Relaxed point defects in In2SnCdN4 (Pmc21)

Each is one defect in a periodic cell, named by the atoms that it adds and removes. Nearby atoms may have rearranged, and its site needn't be the most stable one. Unless it was free, the lattice is the bulk crystal's, which may come from another functional.

One N vacancy (Cd16In32N63Sn16, charge +1), loosely relaxed in r2SCAN+rVV10:
127
Lattice="-7.1101 0 11.4686 -7.1101 0 -11.4686 -7.1101 -12.1359 0" pbc="T T T"
N -14.218 -11.255 -9.4
N -12.308 -8.153 -9.311
N -9.008 -2.051 -9.306
N -10.665 -5.028 -9.214
Cd -14.231 -9.117 -8.592
In -12.425 -6.109 -8.6
Sn -10.666 -3.057 -8.595
In -8.904 -0.023 -8.594
In -5.356 -0.024 -8.597
N -10.666 -9.183 -6.582
N -12.548 -12.087 -6.458
N -8.77 -6.036 -6.45
N -10.667 -3.086 -6.529
N -15.878 -12.093 -6.444
N -12.56 -6.036 -6.45
N -14.225 -9.001 -6.318
N -7.106 -2.932 -6.327
Cd -10.666 -7.05 -5.767
In -16.003 -10.066 -5.716
In -12.442 -10.055 -5.725
Sn -14.224 -7.023 -5.725
In -12.442 -4.004 -5.732
In -8.892 -4.004 -5.733
Cd -10.666 -0.965 -5.735
Sn -7.113 -0.957 -5.731
N -14.221 -6.938 -3.664
N -7.109 -6.939 -3.664
N -7.106 -0.862 -3.664
N -16.117 -10.087 -3.56
N -12.32 -10.084 -3.577
N -9.01 -10.085 -3.578
N -12.324 -4.016 -3.578
N -9.006 -4.016 -3.578
N -5.212 -4.017 -3.569
N -10.664 -7.121 -3.502
N -10.664 -1.046 -3.471
N -3.554 -1.048 -3.476
In -16.006 -12.114 -2.861
In -12.429 -12.109 -2.864
In -8.899 -12.11 -2.865
Cd -14.216 -9.068 -2.872
Sn -10.665 -9.08 -2.863
Cd -7.114 -9.068 -2.872
In -12.431 -6.049 -2.876
In -8.899 -6.049 -2.875
In -5.326 -6.047 -2.864
Sn -10.665 -3.019 -2.868
Cd -7.11 -3.005 -2.872
Sn -3.555 -3.016 -2.858
N -17.776 -9.062 -0.771
N -10.665 -9.048 -0.798
N -10.666 -2.979 -0.799
N -3.556 -2.978 -0.792
N -15.882 -6.104 -0.709
N -12.559 -6.104 -0.72
N -8.774 -6.103 -0.719
N -5.45 -6.105 -0.71
N -12.543 -0.023 -0.681
N -8.79 -0.024 -0.678
N -5.455 -0.039 -0.71
N -1.658 -0.04 -0.711
N -14.216 -9.196 -0.593
N -7.116 -9.196 -0.592
N -14.219 -3.131 -0.586
N -7.111 -3.131 -0.587
Cd -17.777 -11.165 -0.006
Sn -14.212 -11.167 0.004
Cd -10.666 -11.167 -0.004
Sn -7.121 -11.167 0.004
In -15.991 -8.128 0.005
In -12.435 -8.129 0.006
In -8.896 -8.128 0.007
In -5.341 -8.129 0.005
Sn -14.218 -5.112 0.004
Cd -10.667 -5.104 -0.01
Sn -7.114 -5.112 0.004
Cd -3.556 -5.1 -0.005
In -12.441 -2.074 -0.003
In -8.891 -2.075 -0.002
In -5.329 -2.068 0.01
In -1.782 -2.068 0.01
N -14.224 -11.254 2.069
N -14.227 -5.201 2.071
N -7.105 -5.201 2.071
N -16.133 -8.153 2.158
N -12.319 -8.113 2.159
N -9.012 -8.113 2.161
N -5.213 -2.05 2.164
N -12.309 -2.026 2.159
N -9.024 -2.028 2.158
N -10.665 -11.081 2.255
N -10.666 -5.009 2.25
Sn -17.777 -9.232 2.815
Cd -14.211 -9.117 2.876
Sn -10.666 -9.115 2.88
In -16.017 -6.108 2.868
In -12.434 -6.086 2.871
In -8.897 -6.085 2.872
Cd -14.226 -3.067 2.866
Sn -10.666 -3.054 2.886
Cd -7.105 -3.069 2.867
In -8.861 -0.029 2.873
In -5.316 -0.023 2.875
N -10.666 -9.156 4.946
N -10.666 -3.084 4.945
N -15.892 -12.086 5.01
N -12.562 -12.094 5.025
N -12.555 -6.029 5.023
N -8.776 -6.03 5.025
N -14.217 -9.001 5.149
N -7.117 -2.933 5.142
In -16 -10.054 5.742
Sn -14.217 -7.023 5.743
Cd -10.667 -7.036 5.742
In -12.441 -4.004 5.748
In -8.892 -4.005 5.749
Cd -10.665 -0.971 5.743
Sn -7.109 -0.957 5.738
In -12.44 -10.067 5.752
N -7.114 -0.867 7.804
N -12.324 -10.088 7.907
N -9.01 -4.019 7.9
N -10.665 -7.123 8.007
In -12.435 -12.115 8.606
Sn -10.666 -9.09 8.616
In -8.895 -6.049 8.605
Cd -7.111 -3.008 8.597

One Cd vacancy (Cd15In32N64Sn16, charge -2), relaxed in r2SCAN+rVV10:
127
Lattice="-7.1101 0 11.4686 -7.1101 0 -11.4686 -7.1101 -12.1359 0" pbc="T T T"
N -14.232 -11.262 -9.403
N -12.324 -8.117 -9.302
N -9.011 -2.052 -9.311
N -10.666 -5.019 -9.213
Cd -14.215 -9.139 -8.611
In -12.432 -6.1 -8.604
Sn -10.666 -3.053 -8.6
N -15.886 -12.098 -6.457
N -12.57 -12.1 -6.465
N -10.666 -9.128 -6.522
N -10.666 -3.087 -6.531
N -12.563 -6.022 -6.445
N -8.768 -6.023 -6.445
N -14.223 -9.002 -6.325
N -7.114 -2.933 -6.321
In -16.004 -10.073 -5.721
In -12.433 -10.075 -5.742
Sn -14.219 -7.028 -5.724
Cd -10.667 -7.027 -5.738
In -12.442 -3.996 -5.722
In -8.891 -3.997 -5.722
Cd -10.666 -0.959 -5.732
Sn -7.113 -0.949 -5.728
N -14.218 -6.938 -3.661
N -7.11 -6.939 -3.661
N -7.125 -0.862 -3.669
N -16.122 -10.084 -3.583
N -12.322 -10.086 -3.58
N -9.008 -10.086 -3.581
N -12.321 -4.017 -3.57
N -9.01 -4.018 -3.57
N -5.218 -4.019 -3.562
N -10.664 -7.112 -3.474
N -10.664 -1.05 -3.49
N -3.554 -1.048 -3.488
In -12.444 -12.118 -2.863
In -8.885 -12.118 -2.863
Cd -14.228 -9.082 -2.863
Sn -10.665 -9.086 -2.865
Cd -7.102 -9.082 -2.863
In -12.434 -6.044 -2.857
In -8.894 -6.045 -2.857
Sn -10.665 -3.007 -2.853
Cd -7.118 -2.984 -2.85
Sn -3.554 -3.014 -2.861
In -19.519 -12.098 -2.807
In -16.029 -12.098 -2.807
Sn -17.774 -9.094 -2.823
N -17.776 -9.021 -0.807
N -10.665 -9.035 -0.798
N -10.665 -2.996 -0.791
N -3.555 -2.988 -0.792
N -15.873 -6.123 -0.701
N -12.558 -6.106 -0.705
N -8.773 -6.106 -0.704
N -5.459 -6.124 -0.701
N -12.604 -0.064 -0.721
N -8.731 -0.063 -0.719
N -5.431 -0.028 -0.71
N -1.682 -0.029 -0.708
N -14.21 -9.201 -0.588
N -7.122 -9.202 -0.588
N -14.21 -3.136 -0.573
N -7.119 -3.135 -0.574
Sn -14.248 -11.19 -0.007
Cd -10.667 -11.161 -0.007
Sn -7.084 -11.19 -0.005
In -16.032 -8.19 0.004
In -5.301 -8.192 0.004
In -12.448 -8.139 0.008
In -8.883 -8.138 0.009
Sn -14.225 -5.111 0.01
Cd -10.666 -5.098 0.004
Sn -7.107 -5.111 0.01
Cd -3.556 -5.124 -0.011
In -5.337 -2.059 -0.002
In -1.773 -2.06 -0.002
In -12.417 -2.02 0.008
In -8.913 -2.02 0.008
N -14.211 -11.263 2.065
N -14.224 -5.197 2.076
N -7.108 -5.196 2.076
N -16.119 -8.117 2.166
N -12.322 -8.116 2.164
N -9.01 -8.115 2.164
N -12.328 -2.062 2.171
N -9.003 -2.062 2.171
N -5.209 -2.051 2.157
N -17.777 -11.087 2.294
N -10.665 -11.085 2.255
N -10.666 -5.022 2.267
In -19.516 -12.134 2.815
In -8.928 0.001 2.813
Sn -17.777 -9.154 2.851
Cd -14.228 -9.139 2.857
Sn -10.666 -9.12 2.871
In -16.01 -6.1 2.865
In -12.439 -6.087 2.87
In -8.893 -6.086 2.87
Cd -14.22 -3.059 2.864
Cd -7.112 -3.059 2.865
Sn -10.666 -3.047 2.875
In -5.329 -0.017 2.858
In -1.782 -0.018 2.859
N -10.666 -9.156 4.934
N -10.666 -3.092 4.948
N -15.873 -12.1 5.002
N -12.555 -12.098 5.011
N -12.564 -6.026 5.023
N -8.767 -6.026 5.024
N -14.219 -9.003 5.143
N -7.109 -2.932 5.147
In -16.01 -10.075 5.726
In -12.439 -10.074 5.747
Sn -14.223 -7.028 5.744
Cd -10.667 -7.035 5.728
Cd -10.666 -0.95 5.712
Sn -7.11 -0.948 5.74
In -12.445 -3.997 5.752
In -8.888 -3.998 5.752
N -7.094 -0.862 7.8
N -12.317 -10.083 7.886
N -9.001 -4.02 7.907
N -10.664 -7.118 7.967
In -12.425 -6.059 8.616
In -8.904 -6.06 8.616
Cd -7.102 -2.984 8.62

One Cd vacancy (Cd15In32N64Sn16, charge -1, atomic moments summing to 0.7 μB), relaxed in r2SCAN+rVV10:
127
Lattice="-7.1101 0 11.4686 -7.1101 0 -11.4686 -7.1101 -12.1359 0" pbc="T T T"
N -14.234 -11.261 -9.397
N -12.327 -8.119 -9.309
N -9.011 -2.053 -9.31
N -10.666 -5.021 -9.214
Cd -14.22 -9.134 -8.605
In -12.434 -6.097 -8.606
Sn -10.666 -3.055 -8.598
N -15.886 -12.098 -6.453
N -12.569 -12.102 -6.458
N -10.666 -9.144 -6.539
N -10.666 -3.088 -6.53
N -12.561 -6.028 -6.449
N -8.77 -6.028 -6.449
N -14.221 -9.003 -6.324
N -7.115 -2.934 -6.317
In -16.002 -10.072 -5.727
In -12.436 -10.074 -5.741
Sn -14.219 -7.027 -5.726
Cd -10.667 -7.031 -5.743
In -12.44 -4 -5.724
In -8.893 -4.001 -5.723
Cd -10.666 -0.963 -5.731
Sn -7.117 -0.953 -5.725
N -14.218 -6.939 -3.663
N -7.111 -6.939 -3.663
N -7.126 -0.86 -3.662
N -16.12 -10.08 -3.584
N -12.321 -10.087 -3.581
N -9.01 -10.088 -3.582
N -12.32 -4.016 -3.571
N -9.01 -4.017 -3.57
N -5.218 -4.018 -3.562
N -10.664 -7.116 -3.482
N -10.665 -1.048 -3.483
N -3.555 -1.049 -3.484
In -12.441 -12.117 -2.866
In -8.888 -12.118 -2.866
Cd -14.222 -9.078 -2.869
Sn -10.665 -9.086 -2.866
Cd -7.108 -9.077 -2.869
In -5.319 -6.055 -2.856
In -12.433 -6.045 -2.863
In -8.896 -6.046 -2.863
Sn -10.665 -3.009 -2.855
Cd -7.117 -2.99 -2.854
Sn -3.554 -3.016 -2.86
In -19.521 -12.094 -2.825
In -16.031 -12.094 -2.825
Sn -17.776 -9.089 -2.847
N -17.776 -8.989 -0.822
N -10.665 -9.039 -0.799
N -10.665 -2.988 -0.791
N -3.555 -2.988 -0.792
N -15.874 -6.12 -0.703
N -12.556 -6.103 -0.71
N -8.775 -6.102 -0.709
N -5.457 -6.121 -0.704
N -12.634 -0.071 -0.728
N -8.703 -0.069 -0.725
N -5.435 -0.034 -0.712
N -1.68 -0.034 -0.711
N -14.206 -9.199 -0.592
N -7.126 -9.2 -0.592
N -14.209 -3.131 -0.577
N -7.121 -3.13 -0.577
Sn -14.227 -11.176 0.007
Cd -10.667 -11.161 -0.004
Sn -7.107 -11.178 0.006
In -16.016 -8.18 0.003
In -5.317 -8.181 0.003
In -12.441 -8.131 0.007
In -8.89 -8.13 0.008
Sn -14.22 -5.11 0.009
Cd -10.666 -5.096 0.003
Sn -7.11 -5.11 0.009
Cd -3.556 -5.121 -0.009
In -5.335 -2.065 0.004
In -1.775 -2.066 0.003
In -12.417 -2.034 0.018
In -8.914 -2.035 0.02
N -14.208 -11.261 2.072
N -14.222 -5.196 2.073
N -7.109 -5.196 2.073
N -16.114 -8.119 2.159
N -12.321 -8.115 2.161
N -9.01 -8.114 2.163
N -12.327 -2.064 2.174
N -9.003 -2.064 2.174
N -5.21 -2.052 2.159
N -17.775 -11.102 2.333
N -10.665 -11.084 2.254
N -10.666 -5.02 2.264
Sn -17.776 -9.137 2.842
In -12.426 -0.014 2.831
In -8.905 -0.014 2.832
Cd -14.222 -9.133 2.864
Sn -10.666 -9.119 2.872
In -16.008 -6.096 2.863
In -12.437 -6.086 2.87
In -8.894 -6.085 2.87
Cd -14.223 -3.063 2.869
Sn -10.666 -3.051 2.883
Cd -7.108 -3.064 2.869
In -5.322 -0.021 2.865
In -1.788 -0.022 2.864
N -10.666 -9.155 4.936
N -15.873 -12.102 5.01
N -12.555 -12.099 5.016
N -12.564 -6.026 5.023
N -8.768 -6.026 5.024
N -10.666 -3.091 4.951
N -14.221 -9.003 5.145
N -7.109 -2.934 5.151
In -16.007 -10.075 5.728
In -12.441 -10.072 5.742
Sn -14.222 -7.027 5.743
Cd -10.667 -7.032 5.724
Cd -10.667 -0.955 5.719
Sn -7.106 -0.953 5.743
In -12.445 -3.998 5.752
In -8.888 -4 5.753
N -7.095 -0.863 7.806
N -12.321 -10.08 7.885
N -9.002 -4.019 7.907
N -10.664 -7.113 7.97
In -8.899 -6.056 8.612
Cd -7.102 -2.99 8.614

One Sn vacancy (Cd16In32N64Sn15, charge -4), loosely relaxed in r2SCAN+rVV10:
127
Lattice="-7.1101 0 11.4686 -7.1101 0 -11.4686 -7.1101 -12.1359 0" pbc="T T T"
N -14.223 -11.227 -9.36
N -12.304 -8.094 -9.311
N -9.009 -2.063 -9.296
N -10.664 -5.018 -9.197
In -15.936 -12.122 -8.663
In -12.505 -12.119 -8.673
Sn -10.679 -9.123 -8.605
In -12.437 -6.091 -8.606
In -8.899 -6.092 -8.598
Sn -10.656 -3.045 -8.597
N -10.667 -9.15 -6.531
N -10.673 -3.099 -6.527
N -15.904 -12.118 -6.436
N -12.536 -12.115 -6.443
N -12.563 -6.022 -6.441
N -8.771 -6.028 -6.446
N -14.219 -8.991 -6.324
N -7.11 -2.937 -6.311
In -15.99 -10.084 -5.746
In -12.449 -10.084 -5.746
Sn -14.219 -7.03 -5.72
Cd -10.668 -7.037 -5.732
In -12.445 -3.996 -5.714
In -8.892 -3.996 -5.714
Cd -10.675 -0.963 -5.739
Sn -7.108 -0.942 -5.735
N -14.217 -6.929 -3.651
N -7.107 -6.925 -3.676
N -7.105 -0.867 -3.659
N -16.115 -10.08 -3.579
N -12.319 -10.08 -3.579
N -9.013 -10.092 -3.601
N -12.326 -4.016 -3.563
N -9.013 -4.024 -3.565
N -5.202 -4.022 -3.565
N -10.662 -7.116 -3.476
N -10.673 -1.054 -3.501
N -3.536 -1.052 -3.498
In -16.024 -12.12 -2.871
In -12.407 -12.119 -2.868
Cd -14.216 -9.08 -2.869
Sn -10.649 -9.095 -2.854
Cd -7.108 -3 -2.86
In -19.574 -12.1 -2.774
In -8.853 -12.099 -2.772
Cd -7.106 -9.101 -2.798
In -8.885 -6.058 -2.836
In -5.328 -6.056 -2.838
In -12.425 -6.044 -2.849
Sn -10.668 -3.004 -2.845
Sn -3.547 -3.002 -2.845
N -17.767 -9.027 -0.795
N -10.668 -9.029 -0.793
N -10.67 -3.007 -0.783
N -3.55 -3.01 -0.783
N -15.872 -6.117 -0.698
N -12.564 -6.118 -0.698
N -8.788 -6.088 -0.69
N -5.43 -6.085 -0.692
N -12.528 -0.062 -0.712
N -1.692 -0.066 -0.708
N -8.785 -0.024 -0.713
N -5.433 -0.024 -0.712
N -14.218 -9.201 -0.584
N -7.108 -9.176 -0.639
N -14.219 -3.156 -0.57
N -7.109 -3.118 -0.575
Cd -17.872 -11.172 -0.015
Sn -14.219 -11.188 -0.011
Cd -10.565 -11.173 -0.011
In -8.811 -8.201 -0.011
In -5.405 -8.199 -0.015
In -16.008 -8.146 0.013
In -12.428 -8.147 0.013
Sn -14.218 -5.109 0.018
Cd -10.667 -5.108 0.007
Sn -7.109 -5.112 0.001
Cd -3.551 -5.109 0.007
In -8.91 -2.056 -0.006
In -5.308 -2.057 -0.006
In -12.469 -1.997 -0.004
In -1.753 -2.002 0
N -14.22 -11.268 2.055
N -14.219 -5.203 2.084
N -7.109 -5.182 2.074
N -16.113 -8.121 2.169
N -12.324 -8.121 2.169
N -9.024 -8.092 2.159
N -12.32 -2.061 2.17
N -9.008 -2.052 2.157
N -5.21 -2.053 2.157
N -17.767 -11.084 2.26
N -10.672 -11.085 2.263
N -10.664 -5.016 2.272
Cd -7.11 -9.188 2.785
In -8.906 -0.015 2.847
In -5.314 -0.015 2.847
Cd -14.219 -9.143 2.861
Sn -10.649 -9.123 2.865
In -12.429 -6.091 2.869
In -8.891 -6.089 2.863
Cd -7.11 -3.054 2.856
Cd -14.219 -3.045 2.865
Sn -10.675 -3.042 2.872
N -10.662 -9.15 4.938
N -10.657 -3.096 4.942
N -15.873 -12.098 4.995
N -12.567 -12.099 4.996
N -12.556 -6.026 5.022
N -8.765 -6.022 5.028
N -14.219 -9.002 5.135
N -7.11 -2.931 5.138
In -16.004 -10.077 5.739
In -12.435 -10.078 5.738
Sn -14.218 -7.025 5.745
Cd -10.661 -7.036 5.736
Cd -10.656 -0.96 5.731
Sn -7.11 -0.948 5.741
In -12.437 -3.994 5.755
In -8.886 -3.996 5.754
N -7.105 -0.863 7.782
N -12.311 -10.092 7.866
N -9 -4.016 7.906
N -10.661 -7.115 7.992
Sn -10.675 -9.095 8.613
In -8.899 -6.044 8.62
Cd -7.108 -2.968 8.633

One Sn vacancy (Cd16In32N64Sn15, charge -2, atomic moments summing to 1.4 μB), relaxed in r2SCAN+rVV10:
127
Lattice="-7.1101 0 11.4686 -7.1101 0 -11.4686 -7.1101 -12.1359 0" pbc="T T T"
N -12.289 -8.101 -9.292
N -9.007 -2.072 -9.316
N -10.659 -5.024 -9.209
N -14.218 -11.211 -9.089
In -12.429 -6.076 -8.596
Sn -10.661 -3.054 -8.602
N -15.893 -12.104 -6.473
N -12.544 -12.105 -6.471
N -10.662 -9.154 -6.517
N -10.667 -3.094 -6.534
N -12.559 -6.022 -6.441
N -8.768 -6.03 -6.445
N -14.22 -8.989 -6.325
N -7.11 -2.934 -6.326
Sn -7.109 -0.945 -5.753
In -15.994 -10.08 -5.74
In -12.446 -10.081 -5.74
Sn -14.219 -7.019 -5.718
Cd -10.665 -7.031 -5.732
In -12.441 -3.991 -5.717
In -8.89 -3.997 -5.722
Cd -10.671 -0.963 -5.736
N -14.218 -6.94 -3.655
N -7.107 -6.949 -3.668
N -7.106 -0.867 -3.685
N -16.115 -10.09 -3.583
N -12.322 -10.09 -3.582
N -9.019 -10.103 -3.583
N -12.321 -4.019 -3.568
N -9.008 -4.026 -3.572
N -5.207 -4.025 -3.573
N -10.664 -7.121 -3.476
N -10.673 -1.051 -3.499
N -3.539 -1.052 -3.499
In -16.017 -12.129 -2.873
In -12.416 -12.129 -2.873
Cd -14.218 -9.083 -2.873
Sn -10.662 -9.095 -2.862
In -8.89 -6.056 -2.858
In -5.325 -6.056 -2.858
In -12.429 -6.046 -2.857
Sn -10.663 -3.007 -2.853
Cd -7.108 -2.998 -2.872
Sn -3.552 -3.007 -2.853
In -19.574 -12.113 -2.757
In -8.858 -12.112 -2.759
N -17.743 -9.044 -0.797
N -10.694 -9.044 -0.797
N -10.667 -3.009 -0.791
N -3.552 -3.01 -0.79
N -7.109 -8.882 -0.699
N -15.872 -6.121 -0.706
N -12.566 -6.121 -0.707
N -8.783 -6.103 -0.704
N -5.435 -6.104 -0.705
N -12.522 -0.047 -0.681
N -8.772 -0.042 -0.722
N -5.447 -0.041 -0.722
N -1.697 -0.045 -0.684
N -14.219 -9.215 -0.594
N -14.22 -3.153 -0.582
N -7.109 -3.139 -0.588
Cd -17.834 -11.187 -0.022
Sn -14.22 -11.197 -0.012
Cd -10.605 -11.187 -0.021
In -15.984 -8.144 0.013
In -12.453 -8.146 0.012
In -8.941 -8.144 0.031
In -5.276 -8.145 0.031
Sn -14.219 -5.109 0.01
Cd -10.677 -5.103 -0.004
Sn -7.109 -5.12 -0.001
Cd -3.542 -5.104 -0.004
In -8.905 -2.068 -0.012
In -5.314 -2.068 -0.011
In -12.467 -2.008 -0.021
In -1.754 -2.005 -0.023
N -14.219 -11.263 2.054
N -14.218 -5.201 2.075
N -7.108 -5.199 2.069
N -16.109 -8.118 2.168
N -12.327 -8.118 2.167
N -9.036 -8.101 2.177
N -12.32 -2.073 2.154
N -9.007 -2.057 2.151
N -5.21 -2.057 2.151
N -17.742 -11.077 2.253
N -10.695 -11.076 2.253
N -10.667 -5.024 2.259
Cd -7.108 -9.068 2.837
In -12.394 -0.036 2.808
In -1.823 -0.035 2.806
Sn -17.76 -9.125 2.888
Cd -14.218 -9.144 2.869
Sn -10.676 -9.124 2.888
In -16.001 -6.088 2.871
In -12.435 -6.089 2.871
In -8.897 -6.075 2.874
Cd -14.219 -3.058 2.858
Sn -10.666 -3.055 2.867
Cd -7.109 -3.061 2.859
In -8.885 -0.026 2.854
In -5.333 -0.026 2.854
N -10.661 -3.093 4.936
N -15.872 -12.103 5.002
N -12.564 -12.103 5.002
N -10.668 -9.153 4.952
N -12.559 -6.029 5.023
N -8.768 -6.023 5.028
N -14.219 -9.01 5.146
N -7.11 -2.931 5.14
In -16.001 -10.087 5.748
Sn -14.218 -7.03 5.742
Cd -10.664 -7.031 5.737
In -12.439 -3.995 5.746
Cd -10.656 -0.963 5.734
In -12.439 -10.088 5.75
In -8.888 -3.993 5.752
Sn -7.108 -0.952 5.753
N -7.106 -0.862 7.799
N -12.309 -10.103 7.888
N -9.005 -4.019 7.902
N -10.66 -7.121 7.993
Cd -14.22 -9.123 8.581
Sn -10.665 -9.095 8.607
In -8.896 -6.046 8.612
Cd -7.108 -2.982 8.617

One Sn vacancy (Cd16In32N64Sn15, charge -3, atomic moments summing to 0.7 μB), relaxed in r2SCAN+rVV10:
127
Lattice="-7.1101 0 11.4686 -7.1101 0 -11.4686 -7.1101 -12.1359 0" pbc="T T T"
N -14.223 -11.196 -9.374
N -12.302 -8.096 -9.282
N -9.005 -2.049 -9.302
N -10.662 -5.017 -9.202
In -15.931 -12.108 -8.667
In -12.51 -12.107 -8.676
Cd -14.22 -9.178 -8.642
In -12.433 -6.079 -8.588
In -8.896 -6.087 -8.595
Sn -10.65 -3.041 -8.601
N -10.667 -9.151 -6.519
N -10.668 -3.102 -6.533
N -15.898 -12.111 -6.444
N -12.541 -12.111 -6.45
N -12.561 -6.022 -6.432
N -8.769 -6.03 -6.441
N -14.219 -8.988 -6.302
N -7.109 -2.934 -6.313
Cd -10.665 -0.967 -5.75
In -15.989 -10.086 -5.737
In -12.45 -10.088 -5.738
Sn -14.218 -7.026 -5.71
Cd -10.667 -7.034 -5.728
In -12.441 -3.993 -5.714
In -8.89 -3.995 -5.717
Sn -7.108 -0.941 -5.736
N -7.106 -6.949 -3.667
N -7.105 -0.873 -3.662
N -16.116 -10.088 -3.572
N -12.319 -10.089 -3.573
N -9.02 -10.1 -3.597
N -14.216 -6.934 -3.644
N -12.322 -4.019 -3.563
N -9.008 -4.033 -3.565
N -5.205 -4.031 -3.564
N -10.663 -7.122 -3.47
N -10.659 -1.065 -3.513
N -3.549 -1.064 -3.511
In -16.019 -12.129 -2.868
In -12.412 -12.129 -2.867
Sn -17.778 -9.098 -2.855
Cd -14.217 -9.083 -2.87
Sn -10.658 -9.098 -2.856
Cd -7.108 -3.001 -2.866
In -19.562 -12.123 -2.8
In -8.865 -12.122 -2.808
In -8.888 -6.062 -2.848
In -5.325 -6.06 -2.849
In -12.427 -6.045 -2.848
Sn -10.663 -3.009 -2.847
Sn -3.55 -3.009 -2.846
N -17.753 -9.04 -0.791
N -10.684 -9.04 -0.791
N -10.668 -3.01 -0.784
N -3.547 -3.009 -0.783
N -7.11 -8.903 -0.718
N -15.871 -6.119 -0.696
N -12.566 -6.119 -0.697
N -8.782 -6.107 -0.696
N -5.435 -6.107 -0.696
N -12.502 -0.063 -0.739
N -1.737 -0.068 -0.745
N -8.779 -0.036 -0.713
N -5.439 -0.035 -0.712
N -14.219 -9.211 -0.587
N -14.219 -3.148 -0.575
N -7.108 -3.137 -0.58
Cd -17.858 -11.186 -0.007
Sn -14.22 -11.196 -0.007
Cd -10.589 -11.182 -0.001
In -8.919 -8.158 0.045
In -5.3 -8.16 0.044
In -15.99 -8.147 0.018
In -12.448 -8.147 0.018
Sn -14.218 -5.104 0.019
Cd -10.673 -5.102 0.005
Sn -7.109 -5.12 0.006
Cd -3.545 -5.103 0.005
In -8.906 -2.065 -0.007
In -5.311 -2.065 -0.006
In -12.469 -1.991 -0.006
In -1.747 -1.995 -0.002
N -14.22 -11.27 2.06
N -14.219 -5.198 2.084
N -7.109 -5.195 2.075
N -16.113 -8.118 2.173
N -12.325 -8.118 2.173
N -9.026 -8.094 2.187
N -9.007 -2.057 2.155
N -5.21 -2.057 2.155
N -12.322 -2.049 2.164
N -17.766 -11.083 2.262
N -10.673 -11.082 2.265
N -10.665 -5.017 2.267
In -8.906 -0.022 2.847
In -5.314 -0.022 2.848
Sn -17.774 -9.128 2.882
Cd -14.219 -9.147 2.866
Sn -10.664 -9.127 2.884
In -12.432 -6.087 2.874
In -8.895 -6.077 2.881
Cd -7.109 -3.059 2.855
Cd -14.218 -3.039 2.863
Sn -10.679 -3.04 2.868
N -10.66 -3.1 4.936
N -15.876 -12.103 4.997
N -12.562 -12.103 4.997
N -10.662 -9.15 4.951
N -12.557 -6.028 5.028
N -8.765 -6.022 5.037
N -14.219 -9.008 5.145
N -7.109 -2.937 5.135
In -16.006 -10.084 5.735
In -12.433 -10.085 5.737
Sn -14.218 -7.029 5.743
Cd -10.661 -7.034 5.741
Cd -10.665 -0.965 5.718
Sn -7.109 -0.955 5.732
In -12.439 -3.993 5.752
In -8.888 -3.993 5.755
N -7.104 -0.87 7.775
N -12.305 -10.101 7.873
N -9.002 -4.019 7.907
N -10.659 -7.121 7.999
Cd -14.217 -9.131 8.571
In -8.895 -6.045 8.621
Cd -7.106 -2.976 8.627
